Relaxed surfaces of InO4Zn2Au (R3m)

Miller indices refer to the conventional cell with roughly a = 3.3 Å, c = 34.1 Å. A slab's termination, or an adsorbate's site, needn't be the most stable one. Unless it was free, the lattice is the bulk crystal's, which may come from another functional.

A (01-12) slab (4 Au, 4 In, 16 O and 8 Zn atoms), relaxed in r2SCAN with the first 16 atoms held:
32
Lattice="3.2791 0 0 0 11.5176 0 0 0 24.4248" pbc="T T F"
O 1.64 0.29 9.971
Zn 1.64 2.23 10.294
In 0 10.585 10.727
O 1.64 5.307 10.807
Au 1.64 7.35 11.148
O 0 2.664 11.326
O 1.64 9.374 11.485
Zn 0 4.621 11.653
O 0 11.341 12.772
Zn 0 1.764 13.096
In 1.64 10.118 13.528
O 0 4.84 13.608
Au 0 6.883 13.949
O 1.64 2.198 14.128
O 0 8.907 14.286
Zn 1.64 4.154 14.454
O 0 0.709 7.155
Zn 0 2.487 7.8
In 1.64 11.123 7.911
O 0 5.823 8.057
Au 0 7.82 8.353
O 1.64 3.144 8.504
O 0 9.878 8.595
Zn 1.64 5.24 8.783
O 1.64 10.809 15.632
Zn 1.64 1.228 15.943
In 0 9.518 16.349
O 1.64 4.544 16.441
O 0 1.79 16.794
Au 1.64 6.586 16.798
Zn 0 3.622 16.863
O 1.64 8.565 17.236

A (11-20) slab (7 Au, 7 In, 28 O and 14 Zn atoms), relaxed in r2SCAN:
56
Lattice="5.6795 0 0 1.8932 11.361 0 0 0 24.1772" pbc="T T F"
O 3.631 10.377 7.045
O 3.931 1.017 7.142
O 3.776 6.335 7.197
Au 3.672 8.346 7.189
O 5.729 3.703 7.255
In 7.553 11.331 7.259
Zn 5.437 5.546 7.423
Zn 4.084 2.854 7.53
Zn 2.845 5.679 8.746
In 4.699 11.31 8.698
O 0.963 1.104 8.811
Zn 1.029 3.078 8.817
O 2.905 3.662 8.819
O 6.629 6.159 8.836
O 6.581 10.256 8.83
Au 6.605 8.213 8.861
O 3.766 1.068 10.409
O 3.778 6.164 10.448
O 3.769 10.302 10.42
In 5.664 0.01 10.454
Zn 3.819 3.033 10.49
O 5.706 3.639 10.461
Zn 5.665 5.624 10.478
Au 3.775 8.242 10.456
O 0.94 1.08 12.089
Zn 0.969 3.044 12.089
O 2.854 3.647 12.089
Zn 2.842 5.642 12.089
O 6.631 6.174 12.089
Au 6.621 8.247 12.089
O 6.612 10.301 12.089
In 4.719 11.354 12.089
In 5.664 0.01 13.723
Zn 3.819 3.033 13.687
O 5.706 3.639 13.716
Zn 5.665 5.624 13.699
O 3.778 6.164 13.729
Au 3.775 8.242 13.721
O 3.766 1.068 13.769
O 3.769 10.302 13.757
O 6.629 6.159 15.341
Au 6.605 8.213 15.317
O 6.581 10.256 15.348
O 0.963 1.104 15.366
Zn 1.029 3.078 15.361
O 2.905 3.662 15.359
Zn 2.845 5.679 15.431
In 4.699 11.31 15.479
Zn 4.084 2.854 16.647
Zn 5.437 5.546 16.754
O 5.729 3.703 16.922
In 7.553 11.331 16.918
O 3.931 1.017 17.035
O 3.776 6.335 16.98
Au 3.672 8.346 16.988
O 3.631 10.377 17.132

A (01-15) slab (4 Au, 4 In, 16 O and 8 Zn atoms), relaxed in r2SCAN with the first 12 atoms held:
32
Lattice="3.2791 0 0 1.6395 12.3074 0 0 0 24.8271" pbc="T T F"
Zn 1.64 12.21 10.548
O 1.64 7.68 10.711
O 1.64 0.091 11.651
O 3.279 2.782 11.747
Zn 1.64 1.922 12.414
O 3.279 9.303 12.413
Au 3.279 4.694 12.544
In 1.64 7.94 12.87
Zn 3.279 11.118 13.169
O 3.279 6.588 13.333
O 1.64 11.306 14.273
O 1.64 1.69 14.369
O 3.279 11.566 7.057
In 1.64 10.304 7.539
O 3.279 8.954 7.782
Zn 1.64 0.776 8.15
Au 3.279 6.854 8.172
O 3.279 1.215 9.009
O 1.64 3.87 9.222
O 1.64 10.404 9.729
Zn 3.279 3.09 9.791
Au 1.64 5.709 10.022
In 3.279 9.06 10.228
Zn 3.279 0.826 15.111
Au 1.64 3.624 15.121
O 1.64 8.093 15.065
In 3.279 6.691 15.487
Zn 1.64 9.942 15.845
O 1.64 5.474 15.97
O 3.279 10.201 16.77
O 3.279 0.615 17.022
Zn 3.279 12.032 17.243

A (11-23) slab (14 Au, 14 In, 56 O and 28 Zn atoms), relaxed in r2SCAN with the first 42 atoms held:
112
Lattice="11.359 0 0 -0.9466 11.4787 0 0 0 25.699" pbc="T T F"
Zn 3.786 2.55 10.851
Zn 9.466 2.55 10.851
O 0 3.142 10.936
O 5.68 3.142 10.936
Zn 0 5.105 11.22
Zn 5.68 5.105 11.22
O 3.786 5.637 11.296
O 9.466 5.637 11.296
Au 3.786 7.687 11.592
Au 9.466 7.687 11.592
O 3.786 9.718 11.885
O 9.466 9.718 11.885
In 1.893 10.777 12.038
In 7.573 10.777 12.038
O 0.947 0.369 12.193
O 6.626 0.369 12.193
Zn 0.947 2.316 12.474
Zn 6.626 2.316 12.474
O 2.84 2.908 12.559
O 8.519 2.908 12.559
Zn 2.84 4.871 12.842
Zn 8.519 4.871 12.842
O 0.947 5.403 12.919
O 6.626 5.403 12.919
Au 0.947 7.453 13.215
Au 6.626 7.453 13.215
O 0.947 9.484 13.508
O 6.626 9.484 13.508
In 4.733 10.542 13.661
In 10.412 10.542 13.661
O 3.786 0.135 13.815
O 9.466 0.135 13.815
Zn 3.786 2.082 14.096
Zn 9.466 2.082 14.096
O 0 2.673 14.182
O 5.68 2.673 14.182
Zn 0 4.637 14.465
Zn 5.68 4.637 14.465
O 3.786 5.169 14.542
O 9.466 5.169 14.542
Au 3.786 7.219 14.838
Au 9.466 7.219 14.838
O 2.616 1.209 7.07
O 9.825 1.133 7.232
In 0.515 1.336 7.204
Zn 3.778 2.628 7.68
O 0.069 3.411 7.788
O 5.463 3.413 7.768
Zn 9.529 2.843 7.974
O 9.519 6.083 8.04
O 3.783 6.214 8.029
Zn 5.364 5.247 8.198
Zn -0.167 5.312 8.19
Au 9.486 8.101 8.395
Au 3.726 8.21 8.378
O 9.443 10.118 8.63
O 3.688 10.223 8.599
In 7.734 11.29 8.737
In 1.948 11.279 8.798
O 6.876 0.774 8.94
O 1.031 0.862 9.175
Zn 6.579 2.652 9.201
O 2.925 3.425 9.299
O 8.45 3.44 9.35
Zn 1.138 2.847 9.478
Zn 2.892 5.447 9.537
Zn 8.484 5.466 9.555
O 6.57 5.85 9.609
O 0.966 5.82 9.651
Au 6.612 7.905 9.934
Au 0.96 7.894 9.954
O 0.968 9.935 10.213
O 6.692 9.926 10.216
In 4.798 10.977 10.277
In 10.405 10.916 10.377
O 3.838 0.623 10.544
O 9.525 0.621 10.568
O 9.43 9.228 15.118
O 3.75 9.251 15.11
In 1.885 10.37 15.246
In 7.519 10.26 15.386
O -0.022 11.366 15.52
O 5.612 11.358 15.536
Zn 6.698 1.847 15.733
Zn 0.966 1.854 15.75
O 2.877 2.373 15.833
O 8.551 2.555 15.851
O 1.008 4.833 16.132
Zn 2.893 4.36 16.152
Zn 8.57 4.602 16.239
O 6.646 4.96 16.187
Au 1.029 6.882 16.177
O 0.919 8.92 16.388
Au 6.546 7.008 16.456
O 6.515 8.996 16.777
In 4.663 9.867 16.939
In 10.349 9.935 16.912
Zn 4.029 1.372 17.038
Zn 9.719 1.467 16.958
O 8.631 11.098 17.027
O 2.76 10.979 17.194
O 5.664 2.213 17.354
O -0.018 2.325 17.372
Zn 5.461 4.07 17.438
Zn -0.273 4.156 17.474
O 3.791 4.811 17.795
O 9.638 5.286 17.752
Au 3.755 6.791 18.113
Au 10.312 7.176 18.208
In 1.74 9.096 18.305
O 3.723 8.789 18.559
O -0.287 9.098 18.77
